Relaxed structures: P63/mmc AlTi4N3(0001) on Pca21 ZrO2(100)

10 cells of AlTi4N3(0001) on 3 of ZrO2(100), with [1-100] along [010]; the film is strained by +2.4% and −1.8% in the plane and −0.1% along its normal. The learned potential PET-MAD placed the film on the substrate, for up to three pairs of terminations. DFT then relaxed up to 6 Å on each side of the interface, with the rest of the substrate held and the rest of the film rigid, and the same atoms of each slab alone.

The interface (10 Al, 30 N, 84 O, 40 Ti and 42 Zr atoms), relaxed in r2SCAN+rVV10:
206
Lattice="5.0641 0 0 0 15.2562 0 0 0 43.2" pbc="T T F"
O 0.026 3.837 7.173
O 0.026 8.922 7.173
O 0.026 14.007 7.173
O 2.509 1.144 7.355
O 2.509 6.23 7.355
O 2.509 11.315 7.355
Zr 1.216 2.555 8.123
Zr 1.216 7.64 8.123
Zr 1.216 12.726 8.123
Zr 3.831 5.036 8.279
Zr 3.831 10.122 8.279
Zr 3.831 15.207 8.279
O 2.74 3.485 8.978
O 2.74 8.57 8.978
O 2.74 13.656 8.978
O 0.097 1.267 9.234
O 0.097 6.352 9.234
O 0.097 11.438 9.234
O 0.111 3.8 9.771
O 0.111 8.885 9.771
O 0.111 13.971 9.771
O 2.765 0.863 10.1
O 2.765 5.948 10.1
O 2.765 11.034 10.1
Zr 3.851 2.543 10.719
Zr 3.851 7.628 10.719
Zr 3.851 12.714 10.719
Zr 1.19 5.065 11.007
Zr 1.19 10.15 11.007
Zr 1.19 15.236 11.007
O 2.206 3.311 11.602
O 2.206 8.397 11.602
O 2.206 13.482 11.602
O 4.886 1.264 12.021
O 4.886 6.349 12.021
O 4.886 11.434 12.021
O 4.88 3.803 12.342
O 4.88 8.888 12.342
O 4.88 13.974 12.342
O 2.175 0.709 12.813
O 2.175 5.795 12.813
O 2.175 10.88 12.813
Zr 1.179 2.551 13.349
Zr 1.179 7.636 13.349
Zr 1.179 12.722 13.349
Zr 3.885 0.008 13.674
Zr 3.885 5.094 13.674
Zr 3.885 10.179 13.674
O 2.889 3.252 14.21
O 2.889 8.337 14.21
O 2.889 13.423 14.21
O 0.195 1.272 14.737
O 0.195 6.357 14.737
O 0.195 11.442 14.737
O 0.195 3.814 14.922
O 0.195 8.9 14.922
O 0.195 13.985 14.922
O 2.889 0.709 15.449
O 2.889 5.795 15.449
O 2.889 10.88 15.449
Zr 3.885 2.551 15.985
Zr 3.885 7.636 15.985
Zr 3.885 12.722 15.985
Zr 1.179 0.008 16.31
Zr 1.179 5.094 16.31
Zr 1.179 10.179 16.31
O 2.175 3.252 16.846
O 2.175 8.337 16.846
O 2.175 13.423 16.846
O 4.869 1.272 17.373
O 4.869 6.357 17.373
O 4.869 11.442 17.373
O 4.869 3.814 17.558
O 4.869 8.9 17.558
O 4.869 13.985 17.558
O 2.175 0.709 18.085
O 2.175 5.795 18.085
O 2.175 10.88 18.085
Zr 1.179 2.551 18.621
Zr 1.179 7.636 18.621
Zr 1.179 12.722 18.621
Zr 3.885 0.008 18.945
Zr 3.885 5.094 18.945
Zr 3.885 10.179 18.945
O 2.889 3.252 19.482
O 2.889 8.337 19.482
O 2.889 13.423 19.482
O 0.193 1.259 20.019
O 0.202 6.343 19.989
O 0.201 11.433 19.97
O 0.222 3.789 20.214
O 0.177 8.88 20.181
O 0.207 13.962 20.231
O 2.877 10.944 20.648
O 2.856 0.761 20.706
O 2.88 5.809 20.693
Zr 3.899 2.529 21.261
Zr 3.871 7.636 21.271
Zr 3.898 12.7 21.257
Zr 1.198 10.139 21.51
Zr 1.156 0.024 21.63
Zr 1.179 5.136 21.578
O 2.228 8.434 22.113
O 2.487 3.509 22.426
O 2.44 13.671 22.374
O 4.93 11.403 22.546
O 4.813 6.307 22.574
O 4.796 1.24 22.688
O 5.038 3.76 22.797
O 4.907 8.885 22.853
O 5.001 13.929 22.871
O 2.276 11.044 23.117
O 2.102 0.874 23.279
O 2.119 5.995 23.29
Zr 3.703 4.878 23.886
Zr 1.14 7.63 23.927
Zr 1.182 12.52 23.905
Zr 1.123 2.511 24.004
Zr 3.652 15.04 23.985
Zr 3.825 10.209 24.099
O 2.818 8.573 24.661
O 2.093 4.165 25.157
O 4.576 12.062 25.19
O 2.22 13.757 25.21
O 4.589 6.115 25.27
O 3.602 1.347 25.398
Ti 2.879 2.864 26.577
Ti 0.367 4.436 26.56
Ti 2.805 8.964 26.609
Ti 0.325 10.574 26.618
Ti 2.906 12.096 26.572
Ti 0.337 13.522 26.623
Ti 0.231 1.34 26.713
Ti 2.868 5.859 26.657
Ti 0.272 7.389 26.731
Ti 2.831 15.048 26.707
N 2.009 1.36 27.778
N 4.542 2.891 27.766
N 2.02 4.379 27.822
N 2.001 7.421 27.782
N 4.527 8.985 27.774
N 2.029 10.499 27.761
N 4.545 12.018 27.825
N 2.004 13.514 27.843
N 4.523 15.035 27.807
N 4.525 5.865 27.851
Ti 3.687 1.336 29.016
Ti 1.166 2.851 28.98
Ti 3.729 4.361 28.992
Ti 1.185 5.914 29.005
Ti 3.686 7.445 28.996
Ti 1.166 8.949 28.974
Ti 3.703 10.474 28.977
Ti 1.193 12.011 28.988
Ti 3.733 13.549 28.999
Ti 1.161 15.066 28.998
N 2.856 8.967 30.241
N 0.333 10.488 30.24
N 0.326 1.34 30.251
N 2.863 2.861 30.251
N 0.332 4.382 30.255
N 2.864 5.908 30.254
N 0.327 7.44 30.253
N 2.867 12.008 30.254
N 0.336 13.531 30.26
N 2.861 15.06 30.257
Ti 2.023 1.334 31.502
Ti 4.555 2.86 31.502
Ti 2.023 4.385 31.502
Ti 4.555 5.911 31.502
Ti 2.023 7.436 31.502
Ti 4.555 8.962 31.502
Ti 2.023 10.488 31.502
Ti 4.555 12.013 31.502
Ti 2.023 13.539 31.502
Ti 4.555 15.065 31.502
N 3.716 1.334 32.697
N 1.184 2.859 32.697
N 3.716 4.385 32.697
N 1.184 5.91 32.697
N 3.716 7.436 32.697
N 1.184 8.962 32.697
N 3.716 10.487 32.697
N 1.184 12.013 32.697
N 3.716 13.538 32.697
N 1.184 15.064 32.697
Ti 0.349 1.331 33.844
Ti 2.881 2.857 33.844
Ti 0.349 4.383 33.844
Ti 2.881 5.908 33.844
Ti 0.349 7.434 33.844
Ti 2.881 8.96 33.844
Ti 0.349 10.485 33.844
Ti 2.881 12.011 33.844
Ti 0.349 13.536 33.844
Ti 2.881 15.062 33.844
Al 2.062 1.329 36.061
Al 4.595 2.855 36.061
Al 2.062 4.38 36.061
Al 4.595 5.906 36.061
Al 2.062 7.431 36.061
Al 4.595 8.957 36.061
Al 2.062 10.483 36.061
Al 4.595 12.008 36.061
Al 2.062 13.534 36.061
Al 4.595 15.06 36.061

The strained slab of P63/mmc AlTi4N3(0001) alone (10 Al, 30 N and 40 Ti atoms), relaxed in r2SCAN+rVV10:
80
Lattice="5.0641 0 0 0 15.2562 0 0 0 22.4" pbc="T T F"
Ti 0.295 1.335 6.515
Ti 2.828 2.861 6.515
Ti 0.295 4.387 6.515
Ti 2.827 5.912 6.515
Ti 0.295 7.438 6.515
Ti 2.827 8.964 6.515
Ti 0.295 10.489 6.515
Ti 2.827 12.015 6.515
Ti 0.295 13.54 6.515
Ti 2.827 15.066 6.515
N 1.989 1.336 7.627
N 4.521 2.861 7.627
N 1.989 4.387 7.627
N 4.521 5.913 7.627
N 1.989 7.438 7.627
N 4.521 8.964 7.627
N 1.989 10.489 7.627
N 4.521 12.015 7.627
N 1.989 13.541 7.627
N 4.521 15.066 7.627
Ti 3.684 1.336 8.836
Ti 1.152 2.861 8.836
Ti 3.684 4.387 8.836
Ti 1.152 5.913 8.836
Ti 3.684 7.438 8.836
Ti 1.152 8.964 8.836
Ti 3.685 10.489 8.836
Ti 1.152 12.015 8.836
Ti 3.684 13.541 8.836
Ti 1.152 15.066 8.836
N 0.313 1.336 10.102
N 2.845 2.861 10.102
N 0.313 4.387 10.102
N 2.845 5.913 10.102
N 0.313 7.438 10.102
N 2.845 8.964 10.102
N 0.313 10.49 10.102
N 2.845 12.015 10.102
N 0.313 13.541 10.102
N 2.845 15.066 10.102
Ti 2.005 1.336 11.338
Ti 4.537 2.862 11.338
Ti 2.005 4.388 11.338
Ti 4.537 5.913 11.338
Ti 2.005 7.439 11.338
Ti 4.537 8.964 11.338
Ti 2.005 10.49 11.338
Ti 4.537 12.016 11.338
Ti 2.005 13.541 11.338
Ti 4.537 15.067 11.338
N 3.699 1.336 12.533
N 1.167 2.862 12.533
N 3.699 4.387 12.533
N 1.167 5.913 12.533
N 3.699 7.439 12.533
N 1.167 8.964 12.533
N 3.699 10.49 12.533
N 1.167 12.015 12.533
N 3.699 13.541 12.533
N 1.167 15.067 12.533
Ti 0.331 1.334 13.68
Ti 2.863 2.859 13.68
Ti 0.331 4.385 13.68
Ti 2.863 5.911 13.68
Ti 0.331 7.436 13.68
Ti 2.863 8.962 13.68
Ti 0.331 10.488 13.68
Ti 2.863 12.013 13.68
Ti 0.331 13.539 13.68
Ti 2.863 15.065 13.68
Al 2.045 1.331 15.898
Al 4.577 2.857 15.898
Al 2.045 4.383 15.898
Al 4.577 5.908 15.898
Al 2.045 7.434 15.898
Al 4.577 8.96 15.898
Al 2.045 10.485 15.898
Al 4.577 12.011 15.898
Al 2.045 13.536 15.898
Al 4.577 15.062 15.898
